Relaxed point defects in Sc2SeO5 (P21/c)

Each is one defect in a periodic cell, named by the atoms that it adds and removes. Nearby atoms may have rearranged, and its site needn't be the most stable one. Unless it was free, the lattice is the bulk crystal's, which may come from another functional.

O in place of one Sc atom (O41Sc15Se8, charge +1, atomic moments summing to 1.7 μB), loosely relaxed in r2SCAN:
64
Lattice="7.8997 -5.2771 -0.018 7.8997 5.2771 -0.018 3.5145 0 10.3095" pbc="T T T"
Sc 9.479 -2.808 -0.009
Sc 9.567 2.414 -0.013
O 8.079 3.873 0.199
O 8.025 -1.355 0.293
O 13.106 -0.849 0.562
O 5.56 -0.957 1.013
O 11.059 3.335 1.078
O 10.787 -1.767 1.174
Sc 7.413 0.207 1.503
Se 11.813 -0.525 1.6
Se 4.021 -0.661 1.75
O 6.2 1.879 1.8
O 9.304 -3.834 1.898
O 14.954 0.364 1.909
O 9.192 1.395 1.911
O 6.332 -3.733 1.999
O 15.029 -0.342 3.044
O 12.357 -1.148 3.142
O 4.427 -1.327 3.287
O 7.431 -0.691 3.323
Se 9.689 -3.197 3.395
Se 9.64 2.125 3.407
Sc 6.097 2.837 3.541
Sc 6.306 -2.319 3.753
O 2.598 0.762 4.111
O 10.4 0.834 4.165
O 8.087 2.07 4.194
O 8.142 -3.372 4.259
O 5.561 1.341 4.754
O 13.46 1.378 4.844
Sc 12.031 -0.077 5.101
Sc 7.344 0.196 5.137
Sc 4.128 -0.094 5.153
Sc 15.18 0.243 5.234
O 13.826 -1.281 5.365
O 5.932 -1.286 5.521
O 11.237 -1.875 5.993
O 11.212 3.385 6.022
O 8.859 4.518 6.123
O 8.883 -0.752 6.165
Sc 13.133 -2.84 6.664
Sc 13.067 2.405 6.711
Se 9.708 -2.074 6.784
Se 9.681 3.218 6.818
O 11.949 0.716 6.973
O 4.082 0.757 6.973
O 7.026 1.26 7.047
O 14.899 1.238 7.08
O 10.124 -1.45 8.345
O 10.092 3.88 8.344
O 13.141 -1.906 8.422
O 13.039 3.326 8.499
Se 7.428 0.502 8.551
Se 15.376 0.517 8.588
Sc 11.934 -0.284 8.729
Sc 4.007 -0.196 8.752
O 8.298 1.74 9.276
O 16.149 1.835 9.277
O 13.867 0.649 9.42
O 5.941 0.687 9.392
O 11.299 -3.891 9.784
O 11.297 1.289 9.961
Sc 9.916 -2.613 10.184
Sc 9.793 2.737 10.273

O in place of one Sc atom (O41Sc15Se8, charge +3, atomic moments summing to 1.7 μB), loosely relaxed in r2SCAN:
64
Lattice="7.8997 -5.2771 -0.018 7.8997 5.2771 -0.018 3.5145 0 10.3095" pbc="T T T"
Sc 9.591 -2.747 -0.022
Sc 6.411 2.678 0.001
O 8.094 -1.374 0.268
O 8.153 3.909 0.385
O 5.561 -0.791 0.853
O 11.214 3.265 0.877
O 11.128 -1.825 1.012
O 13.556 -0.865 1.046
Sc 15.364 0.31 1.437
Sc 7.473 0.158 1.493
Se 3.993 -0.619 1.564
Se 11.972 -0.539 1.672
O 6.226 -3.412 1.752
O 6.202 1.757 1.765
O 9.266 -3.896 1.922
O 9.229 1.369 1.903
O 4.319 -1.155 3.173
O 12.271 -1.172 3.266
O 7.348 -0.718 3.287
Se 9.462 -3.101 3.435
Se 9.515 2.153 3.408
Sc 6.002 2.675 3.449
Sc 6.13 -2.359 3.478
O 15.228 -0.781 3.495
O 10.445 -4.182 4.24
O 7.945 -3.302 4.161
O 10.329 0.935 4.234
O 7.973 1.952 4.175
O 13.205 1.496 4.676
O 14.996 -0.424 4.779
O 5.484 1.362 4.835
Sc 4.025 -0.059 5.118
Sc 11.891 0.035 5.108
Sc 7.291 0.074 5.11
O 13.969 -1.185 5.279
O 5.707 -1.265 5.455
O 10.256 3.916 5.78
O 8.926 -0.883 6.037
O 11.403 -1.81 6.071
Se 9.811 -2.129 6.732
Sc 13.306 2.404 6.669
Sc 13.127 -3.004 6.765
O 4.06 0.693 7.033
O 12.01 0.847 6.966
O 7.071 1.169 7.028
O 15.212 1.694 7.017
Se 9.393 3.333 7.051
O 15.671 -0.859 7.596
O 10.089 -1.467 8.31
Se 15.429 0.668 8.289
O 13.087 -1.946 8.435
O 13.155 3.34 8.435
O 10.279 3.769 8.393
Sc 11.901 -0.303 8.649
Se 7.533 0.517 8.563
Sc 4.152 -0.267 8.802
O 14.05 0.623 9.227
O 16.708 1.154 9.166
O 8.408 1.823 9.165
O 6.032 0.728 9.397
O 11.378 1.258 9.925
O 11.384 -3.999 10.003
Sc 9.914 -2.55 10.246
Sc 13.054 2.469 10.272

O in place of one Sc atom (O41Sc15Se8, charge -1), loosely relaxed in r2SCAN:
64
Lattice="7.8997 -5.2771 -0.018 7.8997 5.2771 -0.018 3.5145 0 10.3095" pbc="T T T"
O 8.076 -1.351 0.31
O 8.076 3.941 0.421
O 5.482 -0.772 0.815
O 11.083 -1.827 0.937
O 13.448 -0.758 0.916
O 11.045 3.373 1.042
Sc 7.38 0.18 1.511
Sc 15.336 0.299 1.537
Se 3.985 -0.585 1.678
Se 11.905 -0.554 1.654
O 6.234 -3.384 1.82
O 6.147 1.817 1.787
O 9.261 -3.901 1.852
O 9.159 1.385 1.903
O 12.252 -1.258 3.187
O 4.446 -1.188 3.211
O 7.364 -0.718 3.286
Se 9.608 -3.177 3.406
O 15.129 -0.817 3.368
Se 9.572 1.999 3.457
Sc 6.071 2.721 3.513
Sc 6.239 -2.471 3.638
O 10.557 -4.419 4.032
O 8.103 -3.396 4.126
O 10.258 0.623 4.124
O 8.031 1.912 4.225
O 13.034 1.541 4.689
O 15.055 -0.594 4.814
O 5.538 1.322 4.838
Sc 11.983 -0.024 5.088
Sc 7.309 0.058 5.133
Sc 4.086 -0.119 5.167
O 13.823 -1.249 5.301
O 5.853 -1.285 5.495
O 11.295 -1.926 5.994
O 11.123 3.408 6.033
O 8.876 -0.882 6.158
O 17.121 -0.12 6.404
Sc 13.035 2.403 6.634
Sc 13.141 -2.935 6.7
Se 9.763 -2.153 6.801
Se 9.57 3.617 6.833
O 11.95 0.676 6.986
O 4.128 0.733 7.051
O 7.054 1.204 7.058
O 14.872 1.559 7.099
O 10.168 -1.482 8.341
O 13.134 -1.933 8.426
Se 15.295 0.632 8.427
O 13.049 3.359 8.471
O 10.16 3.865 8.468
Se 7.478 0.54 8.59
Sc 11.957 -0.255 8.736
Sc 4.038 -0.273 8.799
O 8.309 1.836 9.247
O 16.235 1.732 9.305
O 5.975 0.704 9.427
O 13.829 0.712 9.4
O 11.294 -3.99 9.996
O 11.266 1.292 9.959
Sc 13.028 -2.766 10.277
Sc 9.841 -2.567 10.276
Sc 13.009 2.493 10.279
Sc 9.867 2.739 10.278

O in place of one Sc atom (O41Sc15Se8, charge -3), loosely relaxed in r2SCAN:
64
Lattice="7.8997 -5.2771 -0.018 7.8997 5.2771 -0.018 3.5145 0 10.3095" pbc="T T T"
Sc 9.468 -2.736 0.005
Sc 6.322 -2.536 0.025
Sc 6.317 2.763 0.028
O 8.046 3.964 0.247
O 8.049 -1.306 0.361
O 5.456 -0.702 0.842
O 13.427 -0.699 0.858
O 11.073 -1.803 0.962
O 11.039 3.401 1.026
Sc 15.359 0.237 1.53
Sc 7.347 0.28 1.574
Se 3.97 -0.579 1.729
Se 11.921 -0.541 1.691
O 9.203 -3.812 1.922
O 6.255 -3.332 1.851
O 9.165 1.425 1.945
O 6.22 1.952 1.889
O 8.055 4.05 2.862
O 4.453 -1.252 3.22
O 12.355 -1.26 3.176
O 7.334 -0.674 3.302
Se 9.717 -3.15 3.462
O 14.999 -0.267 3.489
Se 9.697 1.947 3.511
Sc 6.315 -2.504 3.681
Sc 6.392 3.028 3.731
O 10.38 0.518 4.067
O 2.606 0.769 4.098
O 8.277 -3.113 4.33
O 8.2 1.869 4.383
O 13.116 1.507 4.728
O 5.579 1.303 4.816
Sc 4.13 -0.126 5.15
Sc 12.134 -0.145 5.135
Sc 7.253 0.104 5.149
O 13.619 -1.424 5.484
O 5.863 -1.309 5.517
O 11.078 -1.926 6.014
O 11.154 3.391 6.034
O 16.641 -0.79 6.235
O 8.776 -0.72 6.327
Sc 13.039 2.379 6.626
Sc 13.056 -2.877 6.666
Se 9.602 -2.073 6.879
Se 9.593 3.237 6.851
O 3.983 0.718 6.988
O 11.941 0.679 7.018
O 6.953 1.23 7.121
O 14.878 1.516 7.139
O 10.119 -1.431 8.412
O 13.064 3.38 8.447
O 10.101 3.858 8.422
O 13.061 -1.926 8.469
Se 15.296 0.622 8.486
Se 7.411 0.549 8.628
Sc 3.975 -0.266 8.742
Sc 11.921 -0.247 8.771
O 8.266 1.83 9.303
O 16.21 1.765 9.348
O 13.81 0.729 9.431
O 5.918 0.714 9.481
O 11.277 -3.95 9.971
O 11.243 1.323 9.978
Sc 12.977 2.535 10.276

O in place of one Sc atom (O41Sc15Se8, charge -5), loosely relaxed in r2SCAN:
64
Lattice="7.8997 -5.2771 -0.018 7.8997 5.2771 -0.018 3.5145 0 10.3095" pbc="T T T"
Sc 9.611 -2.632 0.011
Sc 6.309 2.817 0.003
O 8.03 3.997 0.275
O 8.543 -1.024 0.411
O 5.525 -0.672 0.891
O 3.143 -1.792 1.001
O 13.535 -0.906 1.272
Sc 15.208 0.475 1.444
Se 11.783 -0.817 1.49
Sc 7.398 0.228 1.469
O 11.118 -2.407 1.61
Se 4.035 -0.506 1.652
O 6.272 1.91 1.828
O 9.198 1.521 1.901
O 9.115 -3.761 1.996
O 6.14 -3.404 2.046
O 4.407 -1.157 3.232
O 7.425 -0.646 3.282
O 15.379 -0.602 3.295
O 12.269 -1.113 3.374
Se 9.609 2.236 3.404
Sc 6.149 3.142 3.447
Se 9.64 -3.055 3.458
Sc 6.23 -2.337 3.588
O 10.52 -4.343 4.12
O 10.481 0.998 4.133
O 8.121 2.051 4.249
O 8.154 -3.231 4.369
O 5.561 1.433 4.74
O 13.463 1.427 4.819
Sc 4.171 -0.02 5.131
Sc 12.054 -0.007 5.092
Sc 7.279 0.235 5.07
Sc 15.225 0.245 5.138
O 5.887 -1.192 5.513
O 13.818 -1.208 5.49
O 11.188 -1.812 6.006
O 11.255 3.437 5.976
O 8.841 -0.692 6.085
O 8.922 4.531 6.102
Sc 13.097 -2.779 6.615
Sc 13.252 2.411 6.741
Se 9.758 3.247 6.792
Se 9.695 -1.913 6.908
O 4.058 0.806 6.97
O 11.964 0.836 6.98
O 7.03 1.337 7.011
O 15.018 1.41 6.96
O 10.09 -1.097 8.318
O 10.164 3.905 8.327
O 13.005 -1.891 8.359
O 13.154 3.53 8.442
Se 15.287 0.285 8.507
Se 7.503 0.523 8.476
Sc 11.949 -0.189 8.776
Sc 4.044 -0.105 8.8
O 8.547 1.666 9.096
O 13.767 0.904 9.194
O 16.421 1.204 9.248
O 6.095 0.805 9.408
O 11.262 1.41 9.938
O 11.546 -3.919 10.018
O 15.181 -1.186 10.001
Sc 12.993 2.593 10.232

O in place of one Sc atom (O41Sc15Se8, charge +2, atomic moments summing to 0.9 μB), loosely relaxed in r2SCAN:
64
Lattice="7.8997 -5.2771 -0.018 7.8997 5.2771 -0.018 3.5145 0 10.3095" pbc="T T T"
Sc 9.61 -2.735 -0.013
Sc 6.42 2.696 0.028
O 8.103 -1.373 0.283
O 8.171 3.923 0.412
O 5.556 -0.781 0.807
O 11.185 -1.776 0.939
O 11.226 3.242 0.877
O 13.602 -0.833 1.064
Sc 7.451 0.145 1.507
Sc 15.434 0.354 1.484
Se 4.003 -0.636 1.564
Se 12.01 -0.512 1.662
O 6.234 -3.41 1.759
O 6.179 1.756 1.772
O 9.34 -3.859 1.878
O 9.208 1.368 1.897
O 4.367 -1.161 3.159
O 12.275 -1.168 3.251
O 7.341 -0.727 3.29
Se 9.528 -3.074 3.427
Se 9.52 2.091 3.426
O 15.209 -0.786 3.507
Sc 5.996 2.682 3.457
Sc 6.158 -2.433 3.556
O 7.995 -3.386 4.053
O 10.459 -4.249 4.203
O 10.201 0.786 4.233
O 7.957 1.97 4.168
O 13.067 1.556 4.714
O 14.949 -0.392 4.772
O 5.484 1.372 4.837
Sc 4.031 -0.058 5.091
Sc 7.294 0.066 5.107
Sc 11.884 0.076 5.102
O 13.944 -1.179 5.286
O 5.743 -1.241 5.473
O 10.344 3.832 5.818
O 11.383 -1.823 6.059
O 8.89 -0.912 6.082
Sc 13.228 2.403 6.625
Se 9.808 -2.149 6.743
Sc 13.11 -3 6.76
O 4.056 0.693 7.034
O 11.958 0.831 7.001
O 7.082 1.199 7.025
O 15.153 1.711 6.997
Se 9.415 3.326 7.076
O 15.675 -0.83 7.569
O 10.102 -1.485 8.32
Se 15.403 0.692 8.265
O 13.087 -1.945 8.429
O 13.123 3.337 8.438
O 10.264 3.8 8.427
Se 7.547 0.533 8.55
Sc 11.898 -0.304 8.665
Sc 4.162 -0.26 8.808
O 16.683 1.192 9.135
O 14.043 0.625 9.23
O 8.431 1.834 9.159
O 6.051 0.735 9.393
O 11.368 1.268 9.937
O 11.395 -3.991 10.009
Sc 9.921 -2.56 10.255
Sc 13.05 2.474 10.27

O in place of one Sc atom (O41Sc15Se8, charge +4, atomic moments summing to 0.8 μB), loosely relaxed in r2SCAN:
64
Lattice="7.8997 -5.2771 -0.018 7.8997 5.2771 -0.018 3.5145 0 10.3095" pbc="T T T"
Sc 6.413 2.664 0.01
O 8.107 -1.388 0.262
O 8.176 3.885 0.39
O 3.34 -2.013 0.88
O 5.613 -0.843 0.934
O 11.17 -1.819 1.002
O 13.608 -0.9 1.095
Sc 7.524 0.159 1.449
Sc 15.423 0.288 1.438
Se 4.007 -0.611 1.533
Se 12.018 -0.542 1.679
O 6.238 -3.467 1.766
O 6.226 1.713 1.783
O 9.281 -3.849 1.93
O 9.265 1.347 1.903
O 4.275 -1.121 3.168
O 12.286 -1.174 3.288
O 7.431 -0.827 3.311
Se 9.635 -2.977 3.366
Sc 6.028 -2.357 3.411
Se 9.482 2.192 3.386
O 15.213 -0.731 3.524
Sc 6.017 2.657 3.456
O 8.035 -2.89 4.101
O 10.435 1.09 4.215
O 7.957 1.868 4.155
O 10.291 -4.189 4.311
O 14.807 -0.267 4.72
O 13.253 1.418 4.656
O 5.468 1.339 4.828
Sc 3.945 -0.045 5.112
Sc 11.807 -0.011 5.133
Sc 7.242 0.048 5.187
O 13.945 -1.159 5.283
O 5.645 -1.318 5.414
O 10.232 3.894 5.802
O 11.372 -1.842 6.072
O 8.973 -0.779 6.062
Se 9.769 -2.103 6.741
Sc 13.295 2.407 6.711
Sc 13.101 -3.025 6.771
O 12.001 0.845 6.944
O 4.037 0.674 7.028
O 7.038 1.137 7.039
O 15.206 1.676 6.99
Se 9.369 3.287 7.068
O 15.664 -0.884 7.576
O 10.084 -1.482 8.325
Se 15.432 0.648 8.264
O 13.085 -1.955 8.422
O 13.172 3.344 8.443
O 10.284 3.736 8.396
Sc 11.909 -0.317 8.64
Se 7.528 0.498 8.579
Sc 4.139 -0.279 8.803
O 14.042 0.623 9.192
O 16.699 1.137 9.158
O 8.402 1.798 9.187
O 6.025 0.715 9.403
O 11.387 1.234 9.942
O 11.397 -4.01 10.011
Sc 9.923 -2.585 10.245
Sc 13.133 -2.747 10.277
Sc 13.077 2.454 10.266

O in place of one Sc atom (O41Sc15Se8, charge -2, atomic moments summing to 0.9 μB), loosely relaxed in r2SCAN:
64
Lattice="7.8997 -5.2771 -0.018 7.8997 5.2771 -0.018 3.5145 0 10.3095" pbc="T T T"
Sc 9.511 -2.676 -0.014
Sc 6.311 -2.512 0.021
Sc 9.462 2.531 -0.019
Sc 6.311 2.78 0.033
O 8.052 3.982 0.335
O 8.05 -1.289 0.36
O 11.108 -1.734 0.943
O 5.465 -0.704 0.869
O 13.476 -0.651 0.857
O 11.031 3.422 1.02
Sc 15.437 0.361 1.462
Sc 7.363 0.264 1.582
Se 3.961 -0.564 1.723
Se 11.971 -0.486 1.667
O 6.262 -3.361 1.85
O 9.263 -3.699 1.872
O 9.199 1.373 1.946
O 6.216 1.949 1.89
O 8.631 4.378 2.935
O 4.407 -1.228 3.23
O 12.39 -1.201 3.169
O 7.334 -0.708 3.319
O 15.264 -0.736 3.297
Se 9.631 -3.104 3.471
Se 9.684 1.862 3.534
Sc 6.236 -2.489 3.681
Sc 6.157 2.805 3.76
O 10.555 -4.397 4.038
O 10.25 0.407 4.147
O 8.138 -3.332 4.216
O 8.124 1.901 4.305
O 13.053 1.488 4.709
O 5.534 1.244 4.845
Sc 4.057 -0.154 5.182
Sc 12.085 -0.16 5.154
Sc 7.255 0.062 5.167
O 13.598 -1.461 5.449
O 5.825 -1.322 5.513
O 11.082 -1.955 6.039
O 11.124 3.363 6.048
O 16.764 -0.575 6.234
O 8.717 -0.852 6.315
Sc 13.012 2.366 6.638
Sc 13.034 -2.889 6.709
Se 9.614 -2.135 6.912
Se 9.558 3.358 6.856
O 3.977 0.707 7.012
O 11.91 0.67 7.02
O 6.964 1.227 7.105
O 14.856 1.524 7.136
O 10.105 -1.435 8.423
O 13.069 -1.891 8.454
Se 15.276 0.639 8.488
O 13.031 3.37 8.465
O 10.093 3.883 8.451
Se 7.413 0.572 8.627
Sc 3.983 -0.264 8.758
Sc 11.901 -0.226 8.776
O 16.204 1.776 9.348
O 8.259 1.857 9.303
O 13.798 0.736 9.439
O 5.912 0.74 9.467
O 11.287 -3.923 9.968
O 11.236 1.338 9.999

O in place of one Sc atom (O41Sc15Se8, charge -4, atomic moments summing to 0.9 μB), loosely relaxed in r2SCAN:
64
Lattice="7.8997 -5.2771 -0.018 7.8997 5.2771 -0.018 3.5145 0 10.3095" pbc="T T T"
Sc 6.314 2.811 -0.009
O 8.032 4.008 0.282
O 8.534 -1.017 0.405
O 5.529 -0.668 0.91
O 3.145 -1.784 1.014
O 13.535 -0.854 1.177
O 11.213 -2.296 1.383
Sc 7.397 0.227 1.479
Sc 15.24 0.462 1.454
Se 11.862 -0.744 1.603
Se 4.039 -0.504 1.671
O 6.281 1.933 1.838
O 9.208 1.515 1.908
O 9.168 -3.763 1.986
O 6.142 -3.447 2.069
O 4.408 -1.176 3.243
O 12.275 -1.088 3.301
O 7.419 -0.661 3.287
O 15.382 -0.643 3.295
Se 9.618 2.225 3.411
Se 9.647 -3.099 3.478
Sc 6.217 3.062 3.496
Sc 6.219 -2.345 3.586
O 10.495 -4.403 4.14
O 10.493 0.977 4.122
O 8.123 2.019 4.251
O 8.164 -3.254 4.359
O 5.558 1.415 4.744
O 13.474 1.414 4.839
Sc 4.17 -0.05 5.143
Sc 12.047 0.012 5.133
Sc 7.28 0.207 5.084
Sc 15.222 0.205 5.132
O 5.886 -1.218 5.528
O 13.78 -1.225 5.454
O 11.184 -1.818 5.98
O 11.24 3.428 5.99
O 8.835 -0.716 6.075
O 8.859 4.464 6.148
Sc 13.087 -2.796 6.618
Sc 13.234 2.42 6.753
Se 9.752 3.212 6.825
Se 9.698 -1.924 6.9
O 4.048 0.802 6.97
O 11.949 0.841 6.981
O 7.027 1.333 7.015
O 15.005 1.334 6.966
O 12.968 -1.879 8.35
O 10.088 -1.094 8.302
O 10.167 3.911 8.339
O 13.154 3.528 8.446
Se 7.488 0.526 8.489
Se 15.304 0.387 8.652
Sc 11.913 -0.18 8.786
Sc 4.043 -0.108 8.797
O 8.526 1.669 9.12
O 13.749 0.936 9.217
O 16.413 1.375 9.322
O 6.069 0.814 9.401
O 15.277 -1.057 9.698
O 11.262 1.419 9.946
O 11.512 -3.921 10.017
Sc 13.056 -2.647 10.283
Sc 12.985 2.625 10.262

O in place of one Se atom (O41Sc16Se7, charge -2), loosely relaxed in r2SCAN:
64
Lattice="7.8997 -5.2771 -0.018 7.8997 5.2771 -0.018 3.5145 0 10.3095" pbc="T T T"
Sc 9.44 -2.768 -0.022
Sc 6.282 2.763 -0.002
O 7.982 3.96 0.322
O 8.015 -1.356 0.364
O 13.316 -0.704 0.834
O 5.428 -0.729 0.852
O 11.016 -1.939 1.082
O 11.038 3.325 1.071
Sc 7.334 0.243 1.51
Sc 15.232 0.23 1.5
Se 11.798 -0.559 1.639
Se 3.933 -0.624 1.716
O 6.179 -3.35 1.809
O 9.185 -3.935 1.889
O 6.155 1.911 1.861
O 9.112 1.411 1.968
O 4.417 -1.263 3.246
O 12.297 -1.161 3.198
O 7.363 -0.73 3.301
O 15.27 -0.742 3.271
Se 9.647 -3.24 3.4
Se 9.572 2.101 3.466
Sc 6.225 -2.419 3.6
Sc 6.17 2.896 3.608
O 2.587 0.748 4.096
O 10.458 0.84 4.142
O 8.143 -3.39 4.22
O 8.08 1.914 4.319
O 5.526 1.301 4.814
O 13.526 1.309 4.823
Sc 4.131 -0.16 5.195
Sc 12.047 -0.08 5.176
Sc 7.269 0.09 5.158
Sc 15.23 0.086 5.162
O 5.865 -1.336 5.501
O 13.765 -1.326 5.472
O 11.2 -1.868 6.006
O 11.251 3.297 6.039
O 8.904 4.353 6.056
O 8.806 -0.801 6.224
Sc 13.043 -2.882 6.674
Sc 13.267 2.342 6.784
Se 9.733 3.117 6.833
Se 9.695 -2.06 6.928
O 15.135 1.352 6.933
O 4.002 0.703 7.007
O 12.023 0.743 6.999
O 6.945 1.196 7.088
O 15.937 1.037 8.106
O 10.207 -1.298 8.375
O 10.108 3.831 8.35
O 13.063 -2.017 8.455
O 13.085 3.389 8.463
Se 7.409 0.552 8.62
O 8.302 -2.996 8.792
Sc 3.991 -0.287 8.791
Sc 12.115 -0.183 8.828
O 8.205 1.878 9.265
O 5.912 0.677 9.483
O 13.653 0.682 9.63
O 11.208 -3.963 9.94
O 11.117 1.307 9.975
Sc 9.798 -2.513 10.22
Sc 13.026 2.368 10.259

O in place of one Se atom (O41Sc16Se7, charge -4), loosely relaxed in r2SCAN:
64
Lattice="7.8997 -5.2771 -0.018 7.8997 5.2771 -0.018 3.5145 0 10.3095" pbc="T T T"
O 8.017 -1.403 0.348
O 8.016 3.931 0.283
O 13.314 -0.779 0.796
O 5.485 -0.723 0.958
O 11.01 -2.05 1.054
O 2.904 -1.518 1.248
Sc 7.425 0.235 1.451
Sc 15.232 0.191 1.46
Se 11.784 -0.651 1.571
O 6.23 -3.39 1.827
Se 4.013 -0.422 1.809
O 6.234 1.894 1.832
O 9.186 -3.98 1.867
O 9.205 1.469 1.888
O 12.27 -1.241 3.148
O 15.248 -0.751 3.228
O 4.45 -1.239 3.276
O 7.425 -0.737 3.275
Se 9.651 -3.289 3.377
Se 9.603 2.099 3.427
Sc 6.239 -2.434 3.547
Sc 6.196 2.912 3.565
O 2.579 0.693 4.086
O 10.402 0.773 4.095
O 8.157 -3.395 4.216
O 8.09 1.915 4.247
O 13.381 1.291 4.648
O 5.533 1.273 4.769
Sc 12.007 -0.133 5.109
Sc 7.284 0.087 5.107
Sc 4.161 -0.205 5.19
Sc 15.17 0.139 5.246
O 13.709 -1.36 5.436
O 5.909 -1.347 5.481
O 11.107 -2 5.877
O 11.218 3.257 5.945
O 8.878 4.318 6.047
O 8.831 -0.764 6.225
Sc 13.02 -2.92 6.632
Sc 13.342 2.238 6.678
O 14.992 1.279 6.775
Se 9.733 3.091 6.791
Se 9.648 -2.103 6.875
O 12.012 0.647 6.94
O 4.036 0.632 7
O 6.966 1.248 7.025
O 10.32 -1.458 8.295
O 10.147 3.81 8.301
O 13.061 -2.073 8.403
O 13.084 3.242 8.43
Se 7.463 0.601 8.561
Sc 4.059 -0.386 8.805
Sc 12.095 -0.231 8.79
O 8.059 -2.141 9.058
O 8.199 1.947 9.24
O 5.954 0.645 9.413
O 13.627 0.415 9.775
O 11.194 -4.015 9.887
O 11.055 1.189 9.89
O 15.659 1.989 9.921
Sc 12.895 -2.817 10.237
Sc 9.681 -2.513 10.213
Sc 13.544 2.287 10.162
Sc 9.904 2.724 10.263

O in place of one Se atom (O41Sc16Se7, charge -6), loosely relaxed in r2SCAN:
64
Lattice="7.8997 -5.2771 -0.018 7.8997 5.2771 -0.018 3.5145 0 10.3095" pbc="T T T"
Sc 6.173 -2.588 0.017
O 8.046 3.901 0.225
O 8.027 -1.398 0.331
O 12.206 1.895 0.339
O 13.37 -0.785 0.811
O 10.961 -1.901 1.006
O 5.605 -0.859 1.095
O 2.764 -1.354 1.286
Sc 7.437 0.218 1.473
Sc 15.349 0.153 1.451
Se 11.845 -0.594 1.578
Se 4.021 -0.315 1.673
O 9.251 -3.951 1.842
O 9.272 1.431 1.784
O 6.264 1.895 1.819
O 6.417 -3.441 1.894
O 12.293 -1.262 3.129
O 15.309 -0.766 3.216
O 4.394 -1.26 3.254
O 7.458 -0.717 3.272
Se 9.652 2.077 3.332
Se 9.645 -3.25 3.373
Sc 6.196 -2.309 3.517
Sc 6.227 2.893 3.558
O 10.459 0.757 4.009
O 2.53 0.73 4.119
O 8.139 1.893 4.133
O 8.157 -3.356 4.193
O 5.47 1.285 4.645
O 13.389 1.3 4.63
Sc 4.156 -0.206 5.108
Sc 12.039 -0.143 5.088
Sc 7.284 0.168 5.231
Sc 15.17 0.172 5.192
O 13.735 -1.336 5.401
O 5.892 -1.338 5.472
O 11.16 -1.98 5.896
O 11.157 3.272 5.905
O 8.853 -0.871 6.124
O 8.798 4.287 6.052
Sc 13.248 -3.014 6.639
O 15.025 1.341 6.722
O 7.067 1.389 6.748
Sc 13.336 2.247 6.657
Se 9.688 -2.174 6.787
Se 9.681 3.058 6.762
O 4.038 0.638 6.941
O 11.949 0.677 6.891
O 10.127 -1.545 8.318
O 10.103 3.788 8.274
O 12.996 -2.021 8.378
O 13.102 3.327 8.356
Sc 4.038 -0.358 8.727
Sc 12.017 -0.217 8.732
O 7.743 -2.53 9.443
Se 7.511 0.371 9.357
O 5.781 0.699 9.371
O 8.14 1.97 9.42
O 13.596 0.6 9.453
O 11.148 -4.018 9.869
O 10.936 1.111 9.858
Sc 13.639 2.393 10.103
Sc 12.894 -2.788 10.182
Sc 9.901 2.706 10.241

O in place of one Se atom (O41Sc16Se7, charge -1, atomic moments summing to 0.9 μB), loosely relaxed in r2SCAN:
64
Lattice="7.8997 -5.2771 -0.018 7.8997 5.2771 -0.018 3.5145 0 10.3095" pbc="T T T"
Sc 6.287 2.761 0.001
O 8.003 3.952 0.322
O 8.032 -1.359 0.365
O 13.33 -0.691 0.817
O 5.452 -0.735 0.851
O 11.093 3.275 1.011
O 11.039 -1.935 1.067
Sc 15.252 0.214 1.498
Sc 7.343 0.253 1.522
Se 11.814 -0.558 1.631
Se 3.941 -0.66 1.69
O 6.204 -3.357 1.823
O 9.178 -3.919 1.899
O 6.166 1.911 1.858
O 9.123 1.41 1.96
O 4.416 -1.279 3.23
O 12.312 -1.158 3.188
O 7.366 -0.732 3.305
O 15.277 -0.747 3.275
Se 9.644 -3.241 3.412
Se 9.582 2.111 3.455
Sc 6.236 -2.416 3.613
Sc 6.169 2.882 3.602
O 2.582 0.744 4.097
O 10.489 0.866 4.125
O 8.147 -3.391 4.259
O 8.092 1.919 4.313
O 5.532 1.303 4.812
O 13.538 1.309 4.853
Sc 12.053 -0.083 5.148
Sc 7.269 0.101 5.148
Sc 15.224 0.058 5.123
Sc 4.126 -0.143 5.182
O 5.859 -1.335 5.495
O 13.767 -1.33 5.47
O 11.208 -1.893 5.973
O 11.22 3.323 6.047
O 8.888 4.44 6.134
O 8.866 -0.748 6.181
Sc 13.072 -2.895 6.682
Sc 13.14 2.38 6.743
Se 9.717 -2.04 6.844
Se 9.699 3.164 6.856
O 4.01 0.705 7.006
O 11.982 0.726 6.983
O 15.091 1.352 7.025
O 6.962 1.195 7.085
O 15.729 1.07 8.234
O 10.173 -1.392 8.36
O 10.102 3.857 8.371
O 13.058 -2.015 8.453
O 13.091 3.374 8.453
Se 7.429 0.558 8.617
Sc 4.014 -0.282 8.791
Sc 12.093 -0.194 8.814
O 8.178 -3.068 8.854
O 8.219 1.886 9.257
O 5.928 0.675 9.472
O 13.657 0.685 9.58
O 11.224 -3.972 9.949
O 11.122 1.294 9.971
Sc 12.996 -2.773 10.285
Sc 9.878 -2.506 10.293
Sc 13.007 2.366 10.257
